Relaxed crystal structures

CsMnF4 (R-3), relaxed in PBE:
{"group": "R-3", "cell": {"a": 12.79, "c": 7.894}, "sites": [["Cs", "9d", 0.5, 0, 0.5], ["Mn", "9e", 0.5, 0, 0], ["F", "18f", 0.7932, 0.8909, 0.1884], ["F", "18f", 0.7325, 0.7594, 0.4642]]}

Cs2Mn4F13 (P1), relaxed in PBE:
{"group": "P1", "cell": {"a": 7.99, "b": 7.15, "c": 8.74, "alpha": 58.3, "beta": 54.12, "gamma": 60.38}, "sites": [["Cs", "1a", 0.622, 0.654, 0.585], ["Cs", "1a", 0.3697, 0.422, 0.3321], ["Mn", "1a", 1.0295, 0.0598, -0.0924], ["Mn", "1a", 0.5015, 1.0157, 0.0575], ["Mn", "1a", 0.0053, 0.5103, 1.0494], ["Mn", "1a", 0.9883, 0.012, 0.5544], ["F", "1a", -0.0198, 0.3228, 0.9712], ["F", "1a", 0.0322, 0.7245, 0.1024], ["F", "1a", 0.3418, 0.9863, 0.3325], ["F", "1a", 0.3201, 1.0353, 0.7215], ["F", "1a", 0.9674, 0.8167, 0.4978], ["F", "1a", -0.0076, 0.2126, 0.6325], ["F", "1a", 0.7003, 0.1166, 0.04], ["F", "1a", 0.3019, 0.362, 0.9844], ["F", "1a", 0.7091, 0.6666, 0.1302], ["F", "1a", 0.9144, 0.2711, 0.3545], ["F", "1a", 0.0843, 0.7662, 0.7482], ["F", "1a", 0.3252, 0.9022, 0.0841], ["F", "1a", 0.6641, 0.0544, 0.7844]]}

CsMn4F12 (R3), relaxed in PBE:
{"group": "R3", "cell": {"a": 7.573, "c": 18.162}, "sites": [["Cs", "3a", 0, 0, 0.625], ["Mn", "3a", 0, 0, 0.0023], ["Mn", "9b", 0.3328, 0.1659, 0.1684], ["F", "9b", 0.2546, 0.1229, 0.0665], ["F", "9b", 0.7497, 0.8784, 0.9361], ["F", "9b", 0.109, 0.2512, 0.1899], ["F", "9b", 0.8935, 0.7526, 0.8143]]}

Mn4Se3S (R3m), relaxed in PBE:
{"group": "R3m", "cell": {"a": 8.122, "c": 10.212}, "sites": [["Mn", "3a", 0, 0, 0], ["Mn", "9b", 0.836, 0.164, 0.1683], ["S", "3a", 0, 0, 0.2252], ["Se", "9b", 0.8352, 0.1648, 0.9217]]}

Mn4OS3 (R3m), relaxed in PBE:
{"group": "R3m", "cell": {"a": 7.414, "c": 9.999}, "sites": [["Mn", "3a", 0, 0, 0], ["Mn", "9b", 0.8421, 0.1579, 0.1745], ["O", "3a", 0, 0, 0.194], ["S", "9b", 0.8315, 0.1685, 0.9319]]}

Mn4Te3S (R3m), relaxed in PBE:
{"group": "R3m", "cell": {"a": 8.464, "c": 10.937}, "sites": [["Mn", "3a", 0, 0, 0], ["Mn", "9b", 0.8405, 0.1595, 0.1687], ["S", "3a", 0, 0, 0.2111], ["Te", "9b", 0.8277, 0.1723, 0.9214]]}
